Relaxed structures: Mg2Al2Se3Te2

One point defect at a time was put into Mg2Al2Se3Te2: Al-on-Mg antisite; Se vacancy (6-fold site); Se vacancy (4-fold site). The perfect cell has 36 atoms. Its lattice was held, and the atoms relaxed.

Mg2Al2Se3Te2 (P-3m1), relaxed in r2SCAN+D3(BJ):
{"group": "P-3m1", "cell": {"a": 4.03, "c": 16.541}, "sites": [["Al", "2d", "1/3", "2/3", 0.3143], ["Mg", "2d", "1/3", "2/3", 0.9058], ["Se", "1a", 0, 0, 0], ["Se", "2d", "1/3", "2/3", 0.1757], ["Te", "2d", "1/3", "2/3", 0.6097]]}

A neutral Al-on-Mg antisite in Mg2Al2Se3Te2 (P-3m1), 36-atom cell, spin-polarized, relaxed in r2SCAN+D3(BJ):
{"group": "P3m1", "cell": {"a": 8.06, "c": 16.541}, "sites": [["Al", "1a", 0, 0, 0.095], ["Al", "1a", 0, 0, 0.6849], ["Al", "1c", "2/3", "1/3", 0.3142], ["Al", "3d", 0.1665, 0.333, 0.3149], ["Al", "3d", 0.5001, 0.0002, 0.6856], ["Mg", "1c", "2/3", "1/3", 0.9028], ["Mg", "3d", 0.0002, 0.5001, 0.094], ["Mg", "3d", 0.1666, 0.3331, 0.9049], ["Se", "1a", 0, 0, 0.824], ["Se", "1b", "1/3", "2/3", 0.0011], ["Se", "1c", "2/3", "1/3", 0.1749], ["Se", "3d", 0.0002, 0.5001, 0.8253], ["Se", "3d", 0.1621, 0.3242, 0.1743], ["Se", "3d", 0.3245, 0.1622, 0.0024], ["Te", "1a", 0, 0, 0.3909], ["Te", "1c", "2/3", "1/3", 0.6097], ["Te", "3d", 0.1663, 0.3327, 0.6097], ["Te", "3d", 0.5011, 0.0023, 0.3898]]}

A neutral Al-on-Mg antisite in Mg2Al2Se3Te2 (P-3m1), 36-atom cell, spin-polarized, relaxed in rVV10:
{"group": "P3m1", "cell": {"a": 8.195, "c": 16.623}, "sites": [["Al", "1a", 0, 0, 0.0954], ["Al", "1a", 0, 0, 0.681], ["Al", "1c", "2/3", "1/3", 0.3172], ["Al", "3d", 0.0002, 0.5001, 0.6818], ["Al", "3d", 0.1658, 0.3316, 0.319], ["Mg", "1c", "2/3", "1/3", 0.8964], ["Mg", "3d", 0.0007, 0.5003, 0.0959], ["Mg", "3d", 0.1659, 0.3319, 0.9031], ["Se", "1a", 0, 0, 0.8226], ["Se", "1b", "1/3", "2/3", 0.0017], ["Se", "1c", "2/3", "1/3", 0.1754], ["Se", "3d", 0.0017, 0.5009, 0.8242], ["Se", "3d", 0.162, 0.324, 0.1759], ["Se", "3d", 0.3201, 0.16, 0.0034], ["Te", "1a", 0, 0, 0.3966], ["Te", "1c", "2/3", "1/3", 0.6054], ["Te", "3d", 0.167, 0.3341, 0.6049], ["Te", "3d", 0.5003, 0.0007, 0.3944]]}

A neutral Se vacancy (6-fold site) in Mg2Al2Se3Te2 (P-3m1), 36-atom cell, relaxed in r2SCAN+D3(BJ):
{"group": "P-3m1", "cell": {"a": 8.06, "c": 16.541}, "sites": [["Al", "2d", "1/3", "2/3", 0.3128], ["Al", "6i", 0.1663, 0.3325, 0.688], ["Mg", "2d", "1/3", "2/3", 0.9053], ["Mg", "6i", 0.1666, 0.3332, 0.0916], ["Se", "2d", "1/3", "2/3", 0.1743], ["Se", "3e", 0, 0.5, 0], ["Se", "6i", 0.1646, 0.3291, 0.8273], ["Te", "2d", "1/3", "2/3", 0.6121], ["Te", "6i", 0.1664, 0.3329, 0.3884]]}

A neutral Se vacancy (6-fold site) in Mg2Al2Se3Te2 (P-3m1), 36-atom cell, relaxed in rVV10:
{"group": "P-3m1", "cell": {"a": 8.195, "c": 16.623}, "sites": [["Al", "2d", "1/3", "2/3", 0.322], ["Al", "6i", 0.1662, 0.3324, 0.6843], ["Mg", "2d", "1/3", "2/3", 0.9029], ["Mg", "6i", 0.1723, 0.3446, 0.0978], ["Se", "2d", "1/3", "2/3", 0.1804], ["Se", "3e", 0, 0.5, 0], ["Se", "6i", 0.1637, 0.3275, 0.8268], ["Te", "2d", "1/3", "2/3", 0.6077], ["Te", "6i", 0.1652, 0.3304, 0.3945]]}

A neutral Se vacancy (4-fold site) in Mg2Al2Se3Te2 (P-3m1), 36-atom cell, relaxed in r2SCAN+D3(BJ) (doubtful: the result may have an error that comes from the set-up or the analysis):
{"group": "P3m1", "cell": {"a": 8.06, "c": 16.541}, "sites": [["Al", "1a", 0, 0, 0.731], ["Al", "1c", "2/3", "1/3", 0.311], ["Al", "3d", 0.0059, 0.503, 0.682], ["Al", "3d", 0.1663, 0.3325, 0.3129], ["Mg", "1a", 0, 0, 0.0915], ["Mg", "1c", "2/3", "1/3", 0.9005], ["Mg", "3d", 0.0022, 0.5011, 0.093], ["Mg", "3d", 0.1712, 0.3424, 0.9052], ["Se", "1b", "1/3", "2/3", 0.0006], ["Se", "1c", "2/3", "1/3", 0.1707], ["Se", "3d", 0.0001, 0.5001, 0.8229], ["Se", "3d", 0.166, 0.332, 0.1736], ["Se", "3d", 0.3254, 0.1627, 0.994], ["Te", "1a", 0, 0, 0.3892], ["Te", "1c", "2/3", "1/3", 0.6106], ["Te", "3d", 0.1561, 0.3122, 0.6189], ["Te", "3d", 0.5005, 0.0009, 0.3879]]}

A neutral Se vacancy (4-fold site) in Mg2Al2Se3Te2 (P-3m1), 36-atom cell, relaxed in rVV10 (doubtful: the result may have an error that comes from the set-up or the analysis):
{"group": "P3m1", "cell": {"a": 8.195, "c": 16.623}, "sites": [["Al", "1a", 0, 0, 0.7298], ["Al", "1c", "2/3", "1/3", 0.3144], ["Al", "3d", 0.0074, 0.5037, 0.6778], ["Al", "3d", 0.1662, 0.3324, 0.3161], ["Mg", "1a", 0, 0, 0.092], ["Mg", "1c", "2/3", "1/3", 0.8973], ["Mg", "3d", 0.002, 0.501, 0.0957], ["Mg", "3d", 0.173, 0.346, 0.9051], ["Se", "1b", "1/3", "2/3", 0.0018], ["Se", "1c", "2/3", "1/3", 0.172], ["Se", "3d", 0.0009, 0.5004, 0.8209], ["Se", "3d", 0.1656, 0.3312, 0.1749], ["Se", "3d", 0.3248, 0.1624, 0.9932], ["Te", "1a", 0, 0, 0.3933], ["Te", "1c", "2/3", "1/3", 0.6068], ["Te", "3d", 0.1561, 0.3122, 0.6139], ["Te", "3d", 0.5003, 0.0007, 0.392]]}
